Relaxed point defects in MgZn4O5 (P3m1)

Each is one defect in a periodic cell, named by the atoms that it adds and removes. Nearby atoms may have rearranged, and its site needn't be the most stable one. Unless it was free, the lattice is the bulk crystal's, which may come from another functional.

One interstitial Mg atom (Mg19O90Zn72, charge +1, atomic moments summing to 0.6 μB), relaxed in r2SCAN:
181
Lattice="9.7352 0 0 4.8676 8.4309 0 0 0 25.9006" pbc="T T T"
Mg 0.001 0.001 0.001
Mg 3.244 0.001 0
Mg 1.622 2.81 0.001
Mg 4.86 2.807 0.021
Mg 8.118 2.808 0.022
Mg 6.491 5.628 0.021
Mg 9.743 5.626 0.017
Mg 12.973 5.625 0.018
Mg 11.357 8.424 0.019
O 3.239 1.871 0.557
O 6.49 1.873 0.551
O 9.741 1.872 0.557
O 4.866 4.686 0.551
O 8.116 4.687 0.551
O 11.358 4.679 0.561
O 6.491 7.501 0.556
O 9.731 7.498 0.56
O 12.985 7.498 0.56
Zn 3.234 1.867 2.537
Zn 6.486 1.868 2.536
Zn 9.737 1.868 2.536
Zn 4.861 4.682 2.535
Zn 8.111 4.682 2.535
Zn 11.353 4.677 2.539
Zn 6.486 7.498 2.536
Zn 9.727 7.493 2.539
Zn 12.98 7.494 2.539
O 4.862 2.807 3.15
O 8.11 2.808 3.151
O 11.354 2.808 3.167
O 6.487 5.62 3.151
O 9.732 5.619 3.158
O 12.977 5.619 3.157
O 8.109 8.429 3.167
O 11.354 8.428 3.157
O 14.601 8.43 3.165
Mg -0.001 -0.001 5.136
Mg 3.244 -0.001 5.137
Mg 6.489 0 5.129
Mg 1.621 2.81 5.137
Mg 4.866 2.809 5.123
Mg 8.111 2.81 5.124
Mg 3.244 5.62 5.129
Mg 6.489 5.62 5.124
Mg 9.734 5.62 5.13
O 3.247 1.875 5.694
O 6.489 1.875 5.69
O 9.732 1.875 5.693
O 4.868 4.683 5.69
O 8.111 4.683 5.69
O 11.357 4.686 5.693
O 6.49 7.491 5.693
O 9.736 7.493 5.693
O 12.978 7.493 5.692
Zn 3.245 1.873 7.668
Zn 6.486 1.873 7.665
Zn 9.726 1.871 7.668
Zn 4.865 4.679 7.665
Zn 8.105 4.679 7.665
Zn 11.353 4.683 7.668
Zn 6.485 7.486 7.668
Zn 9.733 7.49 7.668
Zn 12.973 7.489 7.667
O 6.486 0.002 8.298
O 4.868 2.81 8.307
O 8.106 2.809 8.306
O 11.354 2.808 8.29
O 3.245 5.616 8.298
O 6.486 5.614 8.306
O 9.728 5.616 8.297
O 8.109 8.428 8.29
O 14.598 8.427 8.292
Zn 0.001 0.001 10.266
Zn 3.248 0.002 10.265
Zn 6.492 0.012 10.274
Zn 1.625 2.813 10.265
Zn 4.88 2.818 10.283
Zn 8.105 2.818 10.282
Zn 3.257 5.617 10.274
Zn 6.492 5.61 10.282
Zn 9.729 5.617 10.273
O 3.249 1.876 10.891
O 6.491 1.877 10.941
O 9.734 1.876 10.89
O 4.871 4.684 10.942
O 8.112 4.684 10.941
O 11.359 4.687 10.89
O 6.492 7.491 10.891
O 9.738 7.494 10.89
O 12.979 7.494 10.892
Zn 3.258 1.879 12.848
Zn 9.722 1.878 12.847
Zn 11.357 4.708 12.848
Zn 6.489 7.478 12.848
Zn 9.757 7.479 12.848
Zn 12.957 7.479 12.85
Zn 6.49 1.88 12.914
Zn 4.875 4.679 12.915
Zn 8.105 4.679 12.914
O 11.358 2.815 13.472
O 9.738 5.621 13.526
O 12.978 5.621 13.528
O 8.118 8.427 13.472
O 11.358 8.428 13.527
O 14.598 8.427 13.477
O 4.853 2.801 13.572
O 8.129 2.801 13.57
O 6.491 5.638 13.573
Zn 11.362 2.934 15.385
Zn 8.222 8.373 15.386
Zn 14.499 8.371 15.392
Zn 6.494 0.005 15.493
Zn 4.851 2.8 15.537
Zn 8.14 2.802 15.534
Zn 3.251 5.621 15.493
Zn 9.739 5.623 15.492
Zn 6.496 5.651 15.538
O 11.36 4.704 16.147
O 9.754 7.486 16.147
O 12.964 7.484 16.149
O 3.157 1.822 16.223
O 9.831 1.82 16.228
O 6.496 1.876 16.153
O 4.872 4.687 16.154
O 8.118 4.686 16.155
O 6.492 7.604 16.229
Mg 1.632 0.941 17.195
Zn 6.496 1.848 18.12
Zn 4.849 4.702 18.12
Zn 8.142 4.701 18.121
Zn 11.362 4.672 18.121
Zn 9.727 7.505 18.121
Zn 12.991 7.5 18.122
Zn 3.486 2.014 18.324
Zn 9.498 2.009 18.313
Zn 6.489 7.222 18.321
O 0.105 0.061 18.632
O 3.141 0.064 18.627
O 1.625 2.688 18.626
O 9.748 5.629 18.745
O 12.977 5.625 18.747
O 11.36 8.426 18.747
O 5.011 2.893 18.858
O 7.979 2.895 18.858
O 6.497 5.462 18.858
Zn 0.005 0.005 20.705
Zn 3.246 0.005 20.704
Zn 6.494 0.003 20.743
Zn 1.624 2.81 20.703
Zn 3.248 5.625 20.742
Zn 9.741 5.625 20.741
Zn 4.911 2.836 20.855
Zn 8.077 2.835 20.853
Zn 6.493 5.578 20.854
O 3.246 1.876 21.282
O 9.74 1.876 21.287
O 11.361 4.667 21.305
O 6.493 7.499 21.284
O 9.722 7.507 21.305
O 13 7.506 21.307
O 6.493 1.847 21.399
O 4.845 4.701 21.399
O 8.141 4.701 21.397
Zn 3.238 1.87 23.301
Zn 9.739 1.87 23.303
Zn 11.356 4.681 23.308
Zn 6.489 7.499 23.302
Zn 9.732 7.495 23.308
Zn 12.981 7.495 23.31
Zn 6.489 1.857 23.383
Zn 4.852 4.691 23.383
Zn 8.126 4.691 23.382
O 0.002 0.001 23.917
O 3.242 0.002 23.916
O 1.622 2.807 23.917
O 4.854 2.803 23.941
O 8.124 2.804 23.942
O 6.49 5.635 23.941
O 9.753 5.632 23.941
O 12.961 5.631 23.942
O 11.357 8.409 23.943

One interstitial Zn atom (Mg18O90Zn73, charge +2), relaxed in r2SCAN:
181
Lattice="9.7352 0 0 4.8676 8.4309 0 0 0 25.9006" pbc="T T T"
Mg 0 0.001 0.001
Mg 3.245 0.001 0
Mg 1.622 2.81 0
Mg 4.863 2.808 0.019
Mg 8.116 2.809 0.019
Mg 6.49 5.625 0.02
Mg 9.741 5.624 0.018
Mg 12.975 5.623 0.02
Mg 11.357 8.426 0.02
O 3.24 1.872 0.54
O 6.491 1.874 0.539
O 9.74 1.872 0.539
O 4.867 4.685 0.54
O 8.116 4.686 0.539
O 11.358 4.68 0.546
O 6.491 7.5 0.539
O 9.732 7.497 0.545
O 12.985 7.497 0.546
Zn 3.237 1.868 2.528
Zn 6.487 1.87 2.53
Zn 9.735 1.87 2.527
Zn 4.863 4.682 2.53
Zn 8.11 4.682 2.528
Zn 11.354 4.677 2.532
Zn 6.487 7.496 2.527
Zn 9.728 7.493 2.532
Zn 12.98 7.494 2.532
O 4.864 2.808 3.143
O 8.111 2.809 3.142
O 6.488 5.62 3.142
O 9.733 5.619 3.145
O 12.977 5.619 3.145
O 11.355 8.429 3.145
O -0.001 -0.001 3.15
O 1.62 2.807 3.151
O 8.109 8.43 3.151
Mg 0 0.001 5.12
Mg 3.244 0 5.12
Mg 6.489 0.001 5.115
Mg 1.622 2.81 5.12
Mg 4.867 2.81 5.114
Mg 8.112 2.811 5.114
Mg 3.245 5.62 5.116
Mg 6.49 5.621 5.114
Mg 9.734 5.62 5.116
O 3.247 1.875 5.687
O 6.49 1.875 5.685
O 9.733 1.875 5.687
O 4.869 4.684 5.685
O 8.112 4.684 5.686
O 11.358 4.685 5.684
O 6.49 7.493 5.687
O 9.736 7.494 5.684
O 12.98 7.495 5.684
Zn 3.246 1.873 7.653
Zn 6.486 1.875 7.65
Zn 9.726 1.872 7.654
Zn 4.867 4.679 7.651
Zn 8.104 4.679 7.652
Zn 11.353 4.682 7.65
Zn 6.485 7.486 7.654
Zn 9.732 7.49 7.65
Zn 12.975 7.49 7.65
O 6.487 0.001 8.283
O 4.868 2.81 8.3
O 8.106 2.809 8.301
O 11.354 2.808 8.28
O 3.245 5.616 8.283
O 6.486 5.615 8.301
O 9.728 5.616 8.283
O 8.109 8.429 8.28
O 14.598 8.428 8.283
Zn 0.002 0.003 10.241
Zn 3.25 0.003 10.238
Zn 6.494 0.011 10.241
Zn 1.626 2.816 10.238
Zn 3.256 5.621 10.24
Zn 9.73 5.619 10.24
Zn 4.88 2.818 10.26
Zn 8.108 2.816 10.261
Zn 6.493 5.617 10.261
O 3.249 1.877 10.888
O 6.493 1.875 10.93
O 9.737 1.877 10.89
O 4.87 4.687 10.928
O 8.114 4.686 10.929
O 11.36 4.691 10.887
O 6.493 7.497 10.89
O 9.741 7.494 10.888
O 12.979 7.495 10.89
Zn 3.254 1.879 12.832
Zn 9.72 1.879 12.835
Zn 11.355 4.714 12.832
Zn 6.487 7.48 12.835
Zn 9.759 7.477 12.833
Zn 12.952 7.477 12.835
Zn 6.489 1.875 12.886
Zn 4.868 4.682 12.884
Zn 8.108 4.681 12.884
O 11.356 2.818 13.464
O 9.736 5.621 13.532
O 12.977 5.621 13.534
O 8.118 8.427 13.468
O 11.356 8.428 13.534
O 14.596 8.427 13.472
O 4.854 2.803 13.559
O 8.123 2.804 13.562
O 6.489 5.635 13.561
Zn 11.364 2.954 15.362
Zn 8.238 8.37 15.367
Zn 14.488 8.369 15.372
Zn 6.495 0.005 15.489
Zn 4.875 2.817 15.509
Zn 8.114 2.817 15.513
Zn 3.251 5.624 15.49
Zn 6.496 5.623 15.512
Zn 9.74 5.625 15.488
O 3.182 1.839 16.192
O 9.805 1.84 16.197
O 6.493 1.875 16.15
O 4.871 4.688 16.15
O 8.118 4.689 16.15
O 11.361 4.708 16.155
O 9.757 7.486 16.154
O 12.966 7.486 16.155
O 6.494 7.578 16.201
Zn 1.628 0.95 17.093
Zn 6.491 1.851 18.119
Zn 4.85 4.696 18.12
Zn 8.133 4.697 18.12
Zn 11.358 4.684 18.129
Zn 9.741 7.488 18.128
Zn 12.974 7.488 18.129
Zn 6.489 7.291 18.346
Zn 3.425 1.975 18.357
Zn 9.554 1.973 18.354
O 0.054 0.032 18.688
O 3.19 0.033 18.682
O 1.622 2.738 18.678
O 9.74 5.62 18.745
O 12.979 5.62 18.745
O 11.358 8.429 18.745
O 4.975 2.873 18.823
O 8.007 2.875 18.824
O 6.492 5.5 18.823
Zn 6.495 0.003 20.751
Zn 1.627 2.818 20.764
Zn 4.909 2.834 20.839
Zn 8.078 2.834 20.84
Zn 3.25 5.622 20.751
Zn 6.493 5.578 20.839
Zn 9.741 5.622 20.752
Zn 4.865 8.426 20.766
Zn 8.124 8.424 20.764
O 3.253 1.875 21.282
O 9.734 1.877 21.285
O 11.362 4.679 21.31
O 6.494 7.489 21.289
O 9.736 7.497 21.309
O 12.987 7.497 21.311
O 6.493 1.852 21.379
O 4.851 4.696 21.379
O 8.136 4.697 21.377
Zn 3.241 1.87 23.321
Zn 9.733 1.871 23.322
Zn 11.356 4.686 23.326
Zn 6.488 7.492 23.324
Zn 9.738 7.49 23.326
Zn 12.974 7.489 23.326
Zn 6.488 1.857 23.383
Zn 4.853 4.689 23.382
Zn 8.123 4.69 23.382
O -0.001 -0.001 23.902
O 1.621 2.807 23.901
O 4.856 2.803 23.926
O 8.119 2.805 23.926
O 6.489 5.628 23.927
O 9.748 5.627 23.931
O 12.965 5.627 23.932
O 8.111 8.429 23.902
O 11.356 8.414 23.933

One interstitial Zn atom (Mg18O90Zn73, charge +1, atomic moments summing to 0.6 μB), relaxed in r2SCAN:
181
Lattice="9.7352 0 0 4.8676 8.4309 0 0 0 25.9006" pbc="T T T"
Mg 0 0.001 0.004
Mg 3.245 0 0.003
Mg 1.623 2.81 0.003
Mg 4.863 2.808 0.022
Mg 8.116 2.809 0.023
Mg 6.491 5.625 0.023
Mg 9.74 5.623 0.022
Mg 12.977 5.623 0.023
Mg 11.358 8.427 0.023
O 3.241 1.871 0.555
O 6.491 1.874 0.556
O 9.74 1.873 0.554
O 4.868 4.685 0.556
O 8.116 4.686 0.556
O 11.359 4.68 0.56
O 6.491 7.5 0.554
O 9.732 7.497 0.56
O 12.985 7.497 0.559
Zn 3.236 1.868 2.535
Zn 6.486 1.87 2.536
Zn 9.735 1.869 2.534
Zn 4.863 4.682 2.537
Zn 8.11 4.682 2.536
Zn 11.354 4.677 2.538
Zn 6.487 7.496 2.533
Zn 9.728 7.493 2.538
Zn 12.98 7.493 2.537
O -0.001 -0.001 3.159
O 4.863 2.807 3.152
O 8.111 2.808 3.152
O 11.355 2.807 3.162
O 6.487 5.62 3.152
O 9.733 5.619 3.156
O 12.977 5.619 3.156
O 8.109 8.429 3.161
O 11.355 8.429 3.155
Mg 0 0 5.127
Mg 3.244 0.001 5.129
Mg 6.489 0.001 5.124
Mg 1.622 2.81 5.129
Mg 4.867 2.81 5.121
Mg 8.113 2.811 5.121
Mg 3.245 5.62 5.124
Mg 6.49 5.621 5.121
Mg 9.734 5.62 5.124
O 3.247 1.875 5.689
O 6.49 1.876 5.686
O 9.733 1.875 5.689
O 4.869 4.684 5.686
O 8.111 4.684 5.687
O 11.358 4.686 5.686
O 6.49 7.493 5.688
O 9.736 7.494 5.686
O 12.98 7.495 5.685
Zn 3.245 1.873 7.66
Zn 6.486 1.875 7.657
Zn 9.727 1.872 7.66
Zn 4.867 4.679 7.657
Zn 8.104 4.679 7.658
Zn 11.353 4.682 7.657
Zn 6.485 7.488 7.66
Zn 9.731 7.491 7.657
Zn 12.975 7.491 7.657
O 6.486 0.001 8.277
O 4.867 2.81 8.295
O 8.106 2.809 8.294
O 11.354 2.808 8.277
O 3.244 5.617 8.277
O 6.486 5.616 8.294
O 9.728 5.617 8.276
O 8.109 8.429 8.277
O 14.598 8.429 8.28
Zn 3.25 0.002 10.248
Zn 6.493 0.009 10.247
Zn 1.626 2.816 10.249
Zn 3.254 5.621 10.247
Zn 9.73 5.62 10.246
Zn 0 0.002 10.251
Zn 4.878 2.818 10.268
Zn 8.108 2.816 10.267
Zn 6.492 5.617 10.267
O 3.249 1.877 10.876
O 6.492 1.873 10.912
O 9.736 1.877 10.877
O 4.868 4.687 10.912
O 8.115 4.686 10.91
O 11.359 4.692 10.874
O 6.493 7.496 10.877
O 9.741 7.493 10.876
O 12.977 7.494 10.878
Zn 3.257 1.881 12.835
Zn 9.721 1.881 12.835
Zn 11.356 4.719 12.833
Zn 6.489 7.479 12.835
Zn 9.763 7.476 12.834
Zn 12.95 7.477 12.837
Zn 6.489 1.875 12.882
Zn 4.868 4.683 12.881
Zn 8.109 4.682 12.879
O 11.358 2.822 13.439
O 8.122 8.426 13.441
O 14.595 8.427 13.443
O 6.489 0 13.52
O 4.859 2.806 13.537
O 8.121 2.806 13.538
O 6.491 5.631 13.537
O 9.735 5.621 13.519
O 12.979 5.621 13.52
Zn 11.362 2.954 15.349
Zn 8.238 8.365 15.351
Zn 14.483 8.365 15.354
Zn 6.493 0.008 15.49
Zn 4.876 2.816 15.5
Zn 8.111 2.817 15.501
Zn 3.252 5.621 15.489
Zn 6.494 5.62 15.5
Zn 9.735 5.622 15.488
O 6.492 1.877 16.145
O 4.872 4.686 16.145
O 8.114 4.687 16.145
O 11.359 4.708 16.142
O 9.756 7.484 16.143
O 12.962 7.484 16.143
O 3.188 1.841 16.162
O 9.796 1.841 16.165
O 6.492 7.567 16.166
Zn 1.626 0.945 17.058
Zn 6.493 1.853 18.121
Zn 4.852 4.696 18.121
Zn 8.133 4.696 18.122
Zn 11.36 4.686 18.122
Zn 9.744 7.489 18.122
Zn 12.975 7.489 18.122
Zn 3.421 1.969 18.326
Zn 9.56 1.968 18.323
Zn 6.489 7.296 18.313
O 0.045 0.024 18.695
O 3.203 0.024 18.692
O 1.623 2.752 18.687
O 9.742 5.621 18.747
O 12.979 5.621 18.748
O 11.36 8.429 18.748
O 4.971 2.87 18.828
O 8.014 2.872 18.829
O 6.494 5.506 18.827
Zn 6.494 0.003 20.744
Zn 1.627 2.819 20.745
Zn 3.248 5.622 20.744
Zn 9.74 5.622 20.743
Zn 4.865 8.427 20.749
Zn 8.124 8.427 20.748
Zn 4.906 2.833 20.832
Zn 8.081 2.832 20.833
Zn 6.493 5.583 20.831
O 3.251 1.875 21.302
O 9.737 1.876 21.303
O 11.361 4.679 21.324
O 6.494 7.493 21.306
O 9.736 7.497 21.325
O 12.986 7.497 21.326
O 6.493 1.853 21.39
O 4.851 4.697 21.39
O 8.134 4.697 21.389
Zn 3.241 1.87 23.316
Zn 9.734 1.871 23.317
Zn 11.356 4.686 23.322
Zn 6.489 7.494 23.319
Zn 9.738 7.49 23.322
Zn 12.975 7.49 23.323
Zn 6.488 1.86 23.378
Zn 4.856 4.688 23.378
Zn 8.121 4.689 23.378
O 0 -0.001 23.921
O 1.622 2.808 23.92
O 4.857 2.804 23.945
O 8.12 2.805 23.945
O 6.489 5.629 23.946
O 9.747 5.626 23.948
O 12.967 5.626 23.949
O 8.112 8.43 23.921
O 11.357 8.416 23.949

O in place of one Mg atom (Mg17O91Zn72, charge -2), loosely relaxed in r2SCAN:
180
Lattice="9.7352 0 0 4.8676 8.4309 0 0 0 25.9006" pbc="T T T"
O 3.288 1.899 0.538
O 6.499 1.88 0.544
O 4.874 4.693 0.544
O 8.105 4.683 0.509
O 11.41 4.689 0.495
O 9.764 7.539 0.499
O 9.763 2.103 0.606
O 6.695 7.412 0.605
O 12.542 7.249 0.908
Zn 3.248 1.871 2.504
Zn 6.518 1.862 2.511
Zn 9.761 1.853 2.454
Zn 4.875 4.704 2.512
Zn 8.109 4.677 2.468
Zn 11.397 4.678 2.457
Zn 6.49 7.518 2.456
Zn 9.754 7.523 2.461
Zn 13.048 7.53 2.732
O 9.756 5.628 3.133
O 3.281 0.016 3.205
O 1.658 2.828 3.203
O 4.888 2.816 3.17
O 8.118 2.816 3.202
O 3.261 5.602 3.249
O 6.501 5.617 3.202
O 0.053 0.028 3.267
O 6.485 0.017 3.251
Mg 1.635 2.814 5.14
Mg 4.88 2.809 5.12
Mg 8.126 2.811 5.14
Mg 6.505 5.619 5.141
Mg 9.748 5.62 5.094
Mg 8.129 8.429 5.142
Mg 0.032 0.011 5.202
Mg 6.485 0.004 5.185
Mg 3.254 5.603 5.185
O 8.135 4.688 5.748
O 3.261 1.876 5.758
O 6.499 1.884 5.765
O 9.75 1.888 5.772
O 4.888 4.674 5.764
O 11.353 4.685 5.763
O 6.516 7.488 5.771
O 9.74 7.478 5.766
O 12.994 7.495 5.757
Zn 3.251 1.87 7.717
Zn 6.491 1.876 7.721
Zn 9.74 1.878 7.725
Zn 4.882 4.669 7.721
Zn 8.123 4.679 7.706
Zn 11.346 4.677 7.719
Zn 6.508 7.482 7.725
Zn 9.731 7.478 7.723
Zn 12.985 7.486 7.721
O 3.25 5.61 8.344
O 4.877 8.425 8.349
O 11.361 8.425 8.347
O 3.252 -0.001 8.368
O 1.63 2.806 8.368
O 4.871 2.803 8.375
O 8.116 2.809 8.364
O 6.501 5.611 8.364
O 9.735 5.614 8.379
Zn 0.006 0.002 10.324
Zn 3.251 0.004 10.34
Zn 6.495 0 10.321
Zn 1.628 2.813 10.34
Zn 4.872 2.811 10.347
Zn 8.118 2.813 10.337
Zn 3.25 5.621 10.318
Zn 6.497 5.622 10.336
Zn 9.738 5.622 10.349
O 6.498 1.869 10.948
O 9.739 1.871 10.949
O 4.869 4.689 10.947
O 11.367 4.686 10.95
O 6.492 7.496 10.95
O 9.743 7.499 10.95
O 12.986 7.494 10.943
O 3.247 1.874 10.955
O 8.114 4.683 10.955
Zn 3.24 1.872 12.936
Zn 6.498 1.869 12.93
Zn 9.736 1.87 12.931
Zn 4.867 4.695 12.93
Zn 8.108 4.682 12.936
Zn 11.366 4.682 12.931
Zn 6.487 7.497 12.932
Zn 9.737 7.503 12.931
Zn 12.983 7.496 12.927
O 4.872 2.814 13.511
O 8.118 2.808 13.542
O 11.354 2.81 13.542
O 6.49 5.627 13.544
O 9.738 5.623 13.514
O 12.981 5.627 13.546
O 8.11 8.429 13.541
O 11.364 8.429 13.544
O -0.001 0 13.552
Zn 3.24 0.001 15.54
Zn 6.507 0.005 15.544
Zn 4.879 2.822 15.501
Zn 8.129 2.814 15.541
Zn 11.348 2.816 15.542
Zn 6.494 5.642 15.544
Zn 9.746 5.632 15.503
Zn 12.987 5.641 15.546
Zn 9.738 0.007 15.552
O 3.254 1.886 16.081
O 6.494 1.885 16.103
O 4.872 4.688 16.105
O 8.124 4.697 16.089
O 11.36 4.696 16.106
O 9.741 7.499 16.102
O 9.738 1.875 16.154
O 6.488 7.506 16.153
O 12.988 7.505 16.158
Zn 3.243 1.885 18.077
Zn 6.487 1.876 18.104
Zn 4.863 4.695 18.108
Zn 8.112 4.692 18.085
Zn 11.353 4.697 18.109
Zn 9.732 7.497 18.104
Zn 9.73 1.846 18.182
Zn 6.455 7.521 18.182
Zn 13 7.518 18.188
O 3.251 0.02 18.662
O 6.474 0.012 18.684
O 1.632 2.821 18.662
O 4.863 2.817 18.667
O 8.099 2.827 18.67
O 6.492 5.617 18.668
O 9.727 5.626 18.683
O 12.977 5.618 18.684
O 9.729 0.007 18.812
Zn 3.25 0.016 20.669
Zn 6.475 0.006 20.701
Zn 1.633 2.818 20.669
Zn 4.863 2.818 20.665
Zn 8.099 2.827 20.677
Zn 6.491 5.621 20.674
Zn 9.72 5.625 20.69
Zn 12.966 5.626 20.702
Zn 9.716 0.003 20.985
O 6.477 1.891 21.249
O 9.732 1.968 21.221
O 4.867 4.682 21.244
O 11.338 4.683 21.25
O 6.559 7.462 21.22
O 3.253 1.885 21.259
O 8.104 4.69 21.277
O 9.718 7.493 21.254
O 12.895 7.459 21.261
O 0 0 23.236
Zn 6.489 1.886 23.246
Zn 4.876 4.68 23.241
Zn 11.322 4.662 23.249
Zn 3.246 1.877 23.259
Zn 9.733 1.891 23.292
Zn 8.106 4.681 23.278
Zn 6.506 7.483 23.293
Zn 9.7 7.479 23.253
Zn 12.955 7.479 23.395
O 6.412 0.026 23.819
O 3.224 5.538 23.811
O 3.244 0.014 23.873
O 1.631 2.804 23.872
O 4.87 2.816 23.884
O 8.1 2.813 23.876
O 6.484 5.608 23.877
O 9.724 5.617 23.891
O 13.395 7.717 25.606
Mg 6.543 0.034 25.793
Mg 3.298 5.656 25.788
Mg 3.243 0.023 25.858
Mg 1.641 2.798 25.857
Mg 4.894 2.829 25.87
Mg 8.142 2.789 25.865
Mg 9.751 5.632 25.891
Mg 6.483 5.663 25.866

O in place of one Mg atom (Mg17O91Zn72, charge -1, atomic moments summing to 0.9 μB), loosely relaxed in r2SCAN:
180
Lattice="9.7352 0 0 4.8676 8.4309 0 0 0 25.9006" pbc="T T T"
O 8.094 4.679 0.537
O 11.382 4.688 0.528
O 9.745 7.515 0.53
O 3.267 1.89 0.558
O 6.488 1.89 0.566
O 9.736 2.057 0.616
O 4.877 4.676 0.566
O 6.642 7.41 0.619
O 12.683 7.326 0.741
Zn 3.239 1.869 2.531
Zn 6.505 1.886 2.54
Zn 9.747 1.855 2.484
Zn 4.887 4.688 2.54
Zn 8.1 4.675 2.501
Zn 11.361 4.669 2.494
Zn 6.482 7.51 2.489
Zn 9.724 7.502 2.497
Zn 13.021 7.516 2.729
O 0.025 0.014 3.249
O 3.264 0.009 3.208
O 6.488 0.005 3.204
O 1.64 2.821 3.207
O 4.872 2.811 3.19
O 8.114 2.812 3.211
O 3.25 5.614 3.205
O 6.493 5.618 3.212
O 9.742 5.623 3.155
Mg 9.742 5.622 5.123
Mg 0.026 0.013 5.202
Mg 3.255 0.002 5.159
Mg 6.486 0.009 5.172
Mg 1.632 2.815 5.157
Mg 4.876 2.813 5.152
Mg 8.124 2.817 5.16
Mg 3.252 5.609 5.172
Mg 6.504 5.623 5.162
O 8.13 4.691 5.75
O 11.358 4.69 5.746
O 9.743 7.488 5.746
O 12.988 7.497 5.733
O 3.256 1.878 5.753
O 6.498 1.88 5.751
O 9.747 1.888 5.761
O 4.88 4.684 5.752
O 6.509 7.494 5.761
Zn 3.252 1.873 7.721
Zn 6.493 1.877 7.721
Zn 9.743 1.883 7.726
Zn 4.878 4.676 7.722
Zn 8.123 4.683 7.718
Zn 11.355 4.684 7.716
Zn 6.507 7.488 7.727
Zn 9.738 7.486 7.717
Zn 12.984 7.491 7.713
O 3.257 0.001 8.349
O 1.633 2.814 8.348
O 8.117 2.811 8.348
O 3.251 5.619 8.332
O 6.499 5.616 8.347
O 4.875 8.43 8.329
O 11.364 8.43 8.333
O 4.873 2.808 8.355
O 9.74 5.62 8.357
Zn 0.012 0.007 10.309
Zn 3.26 0.008 10.326
Zn 6.502 0.006 10.311
Zn 1.636 2.82 10.325
Zn 4.878 2.816 10.333
Zn 8.124 2.818 10.325
Zn 3.256 5.627 10.311
Zn 6.502 5.627 10.324
Zn 9.745 5.627 10.335
O 3.254 1.879 10.943
O 6.503 1.876 10.937
O 9.747 1.877 10.935
O 4.876 4.694 10.936
O 8.121 4.688 10.943
O 11.372 4.692 10.939
O 6.499 7.502 10.934
O 9.749 7.503 10.939
O 12.993 7.501 10.93
Zn 3.243 1.872 12.927
Zn 6.497 1.87 12.922
Zn 9.737 1.87 12.919
Zn 4.869 4.69 12.922
Zn 8.111 4.682 12.927
Zn 11.364 4.682 12.923
Zn 6.489 7.496 12.919
Zn 9.737 7.499 12.923
Zn 12.985 7.496 12.915
O 0.002 0 13.537
O 4.872 2.812 13.512
O 8.118 2.808 13.531
O 11.356 2.81 13.531
O 3.248 5.626 13.528
O 6.492 5.625 13.53
O 9.739 5.622 13.514
O 8.112 8.429 13.53
O 11.365 8.429 13.528
Zn 0.004 0.004 15.528
Zn 6.501 0.002 15.518
Zn 4.875 2.816 15.497
Zn 8.123 2.809 15.523
Zn 11.351 2.812 15.523
Zn 6.492 5.633 15.522
Zn 9.741 5.626 15.499
Zn 12.985 5.632 15.517
Zn 8.109 8.428 15.522
O 3.251 1.879 16.09
O 6.491 1.878 16.104
O 9.737 1.872 16.144
O 4.87 4.685 16.104
O 8.119 4.69 16.096
O 11.36 4.691 16.104
O 6.489 7.499 16.142
O 9.74 7.496 16.103
O 12.986 7.499 16.136
Zn 3.243 1.875 18.077
Zn 6.483 1.871 18.096
Zn 4.86 4.683 18.095
Zn 8.111 4.685 18.084
Zn 11.354 4.688 18.095
Zn 9.733 7.49 18.094
Zn 12.997 7.509 18.143
Zn 9.729 1.846 18.155
Zn 6.46 7.509 18.153
O 3.25 0.008 18.677
O 6.479 0.002 18.693
O 1.63 2.814 18.678
O 4.862 2.81 18.69
O 8.098 2.818 18.683
O 6.487 5.611 18.681
O 9.73 5.619 18.695
O 12.976 5.617 18.692
O 14.594 8.43 18.806
Zn 3.26 0.012 20.67
Zn 6.485 0.001 20.688
Zn 1.638 2.822 20.671
Zn 4.864 2.817 20.677
Zn 8.096 2.824 20.676
Zn 6.489 5.614 20.674
Zn 9.724 5.622 20.687
Zn 12.97 5.629 20.687
Zn 9.734 0.007 20.911
O 9.735 1.96 21.236
O 6.558 7.463 21.237
O 3.252 1.88 21.281
O 6.479 1.88 21.276
O 4.861 4.685 21.274
O 8.106 4.688 21.291
O 11.348 4.689 21.275
O 9.732 7.492 21.279
O 12.917 7.466 21.291
O 0.023 0.02 23.295
Zn 3.24 1.871 23.266
Zn 6.485 1.877 23.254
Zn 9.734 1.918 23.275
Zn 4.864 4.684 23.253
Zn 8.103 4.681 23.276
Zn 11.333 4.677 23.254
Zn 6.52 7.477 23.276
Zn 9.715 7.48 23.258
Zn 12.986 7.503 23.341
O 3.254 0.007 23.902
O 6.456 0.003 23.882
O 1.635 2.82 23.899
O 4.866 2.814 23.907
O 8.094 2.812 23.895
O 6.479 5.609 23.895
O 9.726 5.617 23.909
O 12.961 5.596 23.879
O 13.62 7.852 25.642
Mg 6.445 0.069 25.834
Mg 3.282 5.554 25.831
Mg 3.217 0.015 25.88
Mg 1.619 2.785 25.877
Mg 4.876 2.817 25.885
Mg 8.125 2.795 25.873
Mg 6.477 5.645 25.873
Mg 9.726 5.616 25.895
